Relaxed structures: P42/mnm MoO2(100) on R32 Ni3S2(10-11)

6 cells of MoO2(100) on 5 of Ni3S2(10-11), with [01-1] along [10-1-2]; the film is strained by +3.1% and −1.7% in the plane and −0.8% along its normal. The learned potential PET-MAD placed the film on the substrate, for up to three pairs of terminations. DFT then relaxed up to 6 Å on each side of the interface, with the rest of the substrate held and the rest of the film rigid, and the same atoms of each slab alone.

The interface (30 Mo, 45 Ni, 60 O and 30 S atoms), relaxed in r2SCAN+rVV10:
165
Lattice="4.0603 4.0212 0 -11.9861 8.0423 0 0 0 38.4" pbc="T T F"
S 1.015 1.051 7.097
S -6.989 5.072 7.097
S -2.967 5.072 7.097
S 1.054 5.072 7.097
S -6.95 9.093 7.097
Ni -4.988 4.24 7.23
Ni -0.966 4.24 7.23
Ni 3.055 4.24 7.23
Ni -8.97 8.261 7.23
Ni -4.949 8.261 7.23
Ni -2.924 3.072 8.089
Ni 1.098 3.072 8.089
Ni -6.906 7.093 8.089
Ni -2.885 7.093 8.089
Ni -6.867 11.114 8.089
S -0.9 3.098 9.12
S 3.122 3.098 9.12
S -8.903 7.119 9.12
S -4.882 7.119 9.12
S -0.861 7.119 9.12
Ni 0.121 1.109 9.187
Ni -3.861 5.13 9.187
Ni 0.16 5.13 9.187
Ni -7.844 9.151 9.187
Ni -3.822 9.151 9.187
Ni -4.949 4.065 11.119
Ni -0.928 4.065 11.119
Ni 3.094 4.065 11.119
Ni -8.931 8.086 11.119
Ni -4.91 8.086 11.119
S -6.937 5.063 11.164
S -2.916 5.063 11.164
S 1.106 5.063 11.164
S -10.919 9.084 11.164
S -6.898 9.084 11.164
Ni -2.927 3.034 12.143
Ni 1.094 3.034 12.143
Ni -6.91 7.055 12.143
Ni -2.888 7.055 12.143
Ni -6.871 11.076 12.143
S -0.942 3.057 13.137
S -8.933 7.064 13.106
S -4.896 7.079 13.142
S -0.891 7.081 13.14
S -8.9 11.066 13.097
Ni 0.022 1.047 13.162
Ni -3.934 5.073 13.2
Ni 0.074 5.074 13.174
Ni -7.906 9.091 13.153
Ni -3.883 9.096 13.178
Ni 3.011 3.946 15.078
Ni -0.979 4.022 15.13
Ni -8.975 8.029 15.061
S -6.886 9.042 15.121
Ni -4.993 4.012 15.159
S -6.954 5.035 15.2
S 1.042 4.993 15.165
Ni -4.881 8.088 15.152
S -11.022 8.975 15.157
S -3.024 5.035 15.291
Ni 1.032 2.883 16.142
Ni -6.881 7.063 16.123
Ni -6.87 11.013 16.144
Ni -2.942 2.993 16.199
Ni -2.911 7.022 16.291
S -8.958 10.909 17.008
Ni -0.133 0.886 17.141
S -0.944 2.969 17.113
S -0.863 7.011 17.134
S -8.902 7.129 17.096
Ni -7.977 9.044 17.072
Ni 0.132 4.952 17.153
S -4.928 7.222 17.192
Ni -3.843 9.156 17.239
Ni -4.22 5.084 17.297
O -0.305 0.467 19.041
O 0.784 4.737 18.997
O -1.854 5.191 19.077
O -7.415 5.596 19.113
O -4.592 5.312 19.221
O -6.138 10.524 19.433
Mo -8.341 6.991 20.212
Mo -6.032 6.302 20.308
Mo 2.228 4.526 20.365
Mo -3.099 5.728 20.365
Mo -11.268 7.649 20.37
Mo -0.479 5.047 20.46
O -4.263 7.182 21.059
O -9.665 8.443 21.14
O -1.421 6.593 21.162
O -6.845 7.856 21.235
O 1.118 5.847 21.311
O -0.266 1.095 21.417
O 1.784 3.117 21.547
O -4.798 9.899 21.648
O -0.917 3.683 21.678
O -3.506 4.561 21.697
O -6.297 5.088 21.728
O -7.641 10.397 21.727
Mo -3.946 8.463 22.713
Mo -6.34 9.095 22.706
Mo -9.313 9.781 22.714
Mo 0.311 2.385 22.751
Mo -2.652 3.119 22.8
Mo -5.047 3.757 22.763
O -2.739 7.106 23.663
O -8.095 8.455 23.689
O -1.456 1.798 23.769
O -0.103 6.381 23.824
O -5.445 7.688 23.771
O -10.78 9.036 23.823
O 0.584 3.754 24.1
O -2.124 4.404 24.132
O -4.764 5.064 24.136
O -7.501 5.706 24.122
O -6.061 10.417 24.113
O -8.799 11.099 24.101
Mo 2.168 4.408 25.168
Mo -0.506 5.078 25.168
Mo -3.181 5.749 25.168
Mo -5.855 6.419 25.168
Mo -8.529 7.089 25.168
Mo -11.204 7.759 25.168
O -0.283 1.062 26.247
O 1.103 5.754 26.247
O -1.572 6.424 26.247
O -4.246 7.094 26.247
O -6.921 7.764 26.247
O -9.595 8.434 26.247
O 1.736 3.086 26.577
O -0.938 3.756 26.577
O -3.613 4.426 26.577
O -6.287 5.096 26.577
O -4.901 9.788 26.577
O -7.576 10.458 26.577
Mo 0.123 2.382 27.567
Mo -2.551 3.052 27.567
Mo -5.225 3.723 27.567
Mo -3.84 8.414 27.567
Mo -6.514 9.084 27.567
Mo -9.188 9.754 27.567
O -1.482 1.707 28.717
O -0.096 6.398 28.717
O -2.771 7.068 28.717
O -5.445 7.738 28.717
O -8.12 8.409 28.717
O -10.794 9.079 28.717
O 0.538 3.634 29.128
O -2.136 4.304 29.128
O -4.811 4.975 29.128
O -7.485 5.645 29.128
O -6.099 10.336 29.128
O -8.774 11.006 29.128
Mo 2.172 4.423 29.967
Mo -0.502 5.093 29.967
Mo -3.176 5.764 29.967
Mo -5.851 6.434 29.967
Mo -8.525 7.104 29.967
Mo -11.2 7.774 29.967
O 3.556 4.283 31.278
O 0.882 4.953 31.278
O -1.793 5.623 31.278
O -4.467 6.293 31.278
O -7.142 6.964 31.278
O -9.816 7.634 31.278

The strained slab of P42/mnm MoO2(100) alone (30 Mo and 60 O atoms), relaxed in r2SCAN+rVV10:
90
Lattice="4.0603 4.0212 0 -11.9861 8.0423 0 0 0 25.6" pbc="T T F"
O 3.325 3.734 6.766
O 0.713 4.442 6.751
O -2.024 5.074 6.766
O -4.636 5.782 6.751
O -7.373 6.415 6.766
O -9.985 7.123 6.751
Mo -0.565 5.133 8.032
Mo -5.914 6.473 8.032
Mo -11.263 7.814 8.032
Mo 2.072 4.36 8.097
Mo -3.276 5.7 8.097
Mo -8.625 7.041 8.097
O -0.361 1.267 8.77
O 1.123 5.944 8.778
O -1.649 6.628 8.77
O -4.226 7.284 8.778
O -6.998 7.969 8.77
O -9.574 8.625 8.778
O -0.949 3.901 9.33
O -6.298 5.241 9.33
O -7.587 10.603 9.33
O 1.67 3.067 9.39
O -3.679 4.407 9.39
O -4.967 9.769 9.39
Mo -0.073 2.445 10.428
Mo -2.452 3.061 10.425
Mo -5.422 3.785 10.428
Mo -3.74 8.423 10.425
Mo -6.711 9.147 10.428
Mo -9.089 9.763 10.425
O -0.154 6.434 11.351
O -5.503 7.774 11.351
O -10.852 9.114 11.351
O -1.565 1.642 11.455
O -2.853 7.003 11.455
O -8.202 8.344 11.455
O 0.443 3.699 11.801
O -2.182 4.367 11.807
O -4.906 5.039 11.801
O -7.53 5.708 11.807
O -6.194 10.401 11.801
O -8.819 11.069 11.807
Mo 2.084 4.4 12.846
Mo -0.591 5.07 12.846
Mo -3.265 5.74 12.846
Mo -5.939 6.41 12.846
Mo -8.614 7.08 12.846
Mo -11.288 7.75 12.846
O -0.368 1.054 13.924
O 1.018 5.745 13.924
O -1.656 6.415 13.924
O -4.331 7.085 13.924
O -7.005 7.756 13.924
O -9.68 8.426 13.924
O 1.652 3.077 14.255
O -1.023 3.747 14.255
O -3.697 4.418 14.255
O -6.372 5.088 14.255
O -4.986 9.779 14.255
O -7.66 10.449 14.255
Mo 0.039 2.373 15.245
Mo -2.636 3.044 15.245
Mo -5.31 3.714 15.245
Mo -3.924 8.405 15.245
Mo -6.598 9.075 15.245
Mo -9.273 9.746 15.245
O -1.567 1.698 16.394
O -0.181 6.389 16.394
O -2.855 7.06 16.394
O -5.53 7.73 16.394
O -8.204 8.4 16.394
O -10.879 9.07 16.394
O 0.453 3.626 16.805
O -2.221 4.296 16.805
O -4.895 4.966 16.805
O -7.57 5.636 16.805
O -6.184 10.328 16.805
O -8.858 10.998 16.805
Mo 2.088 4.415 17.645
Mo -0.587 5.085 17.645
Mo -3.261 5.755 17.645
Mo -5.935 6.425 17.645
Mo -8.61 7.095 17.645
Mo -11.284 7.765 17.645
O 3.472 4.274 18.955
O 0.797 4.944 18.955
O -1.877 5.614 18.955
O -4.552 6.285 18.955
O -7.226 6.955 18.955
O -9.9 7.625 18.955
